Crystal record: MgIn2S2Te2 (C2)

This crystal was derived from MgIn2Se2Te2 (C2; itself a constructed crystal) by replacing Se by S.

We optimised the atoms and lattice with plane-wave HSE06 in our DFT code, keeping the symmetry. For comparison we relaxed it with r2SCAN (our DFT code) and the machine-learned potential PET-OMat-S.

Computing times, on virtual CPUs of a shared AMD EPYC server
Method | k-points | One run
HSE06 (our DFT code) | 2×2×3 | 62 s on 1 CPU
r2SCAN (our DFT code) | 5×5×6 | 1.9 min on 1 CPU
r2SCAN+D4 (VASP) | 5×5×6 | not given
mBEEF (VASP) | 5×5×6 | not given
PBE0-1/3 (our DFT code) | 2×2×3 | 60 s on 1 CPU
PET-OMat-S | n/a | under 1 s on 1 CPU
One run is the wall time to compute the 7-atom cell from scratch, at fixed geometry with those k-points, plus any analysis of its bands, orbitals and charges, which differs between methods. Semilocal runs correct the energies, forces and stresses of HSE06 (our DFT code) and PBE0-1/3 (our DFT code) for a coarse k-mesh, and a single run's time leaves them out.

Spin-orbit coupling is left out of the properties listed below, though the crystal holds Te. The formation energy's elemental references include the S8 molecule. The HSE06 k-mesh is coarse, which can put its gap about 0.05 eV off.

data_MgIn2S2Te2
_symmetry_space_group_name_H-M 'C2'
_symmetry_Int_Tables_number 5
_cell_length_a 8.394
_cell_length_b 11.7
_cell_length_c 5.997
_cell_angle_alpha 90
_cell_angle_beta 132.56
_cell_angle_gamma 90
loop_
_atom_site_label
_atom_site_fract_x
_atom_site_fract_y
_atom_site_fract_z
Mg1 0 0.9909 0
S1 0.2646 0.884 0.0198
In1 0 0.507 0
In2 0 0.2708 0.5
Te1 0.2718 0.1447 0.4874

Property | HSE06 | r2SCAN | PET-OMat-S
Band gap (eV) | 1.94 | 1.59 | n/a
Formation energy (eV/atom) | −0.760 | −0.808 | −0.638
Volume per atom (Å³) | 30.99 | 30.91 | 31.58
Bulk modulus (GPa) | 28 | 29 | 20
Harmonic-mean electron mass (m_e) | n/a | 0.224 | n/a
Shear modulus (GPa) | 15 | 15 | 14

PBE0-1/3 typically makes a semiconductor's gap 1.1 eV too wide. The hybrid PBE0-1/3 in our DFT code disagrees on the band gap, giving 3.18 eV. Local-orbital WC in the program GPAW disagrees on the band gap, giving 1.01 eV.

At 0 K, PBEsol in our DFT code finds no imaginary vibration at the zone centre.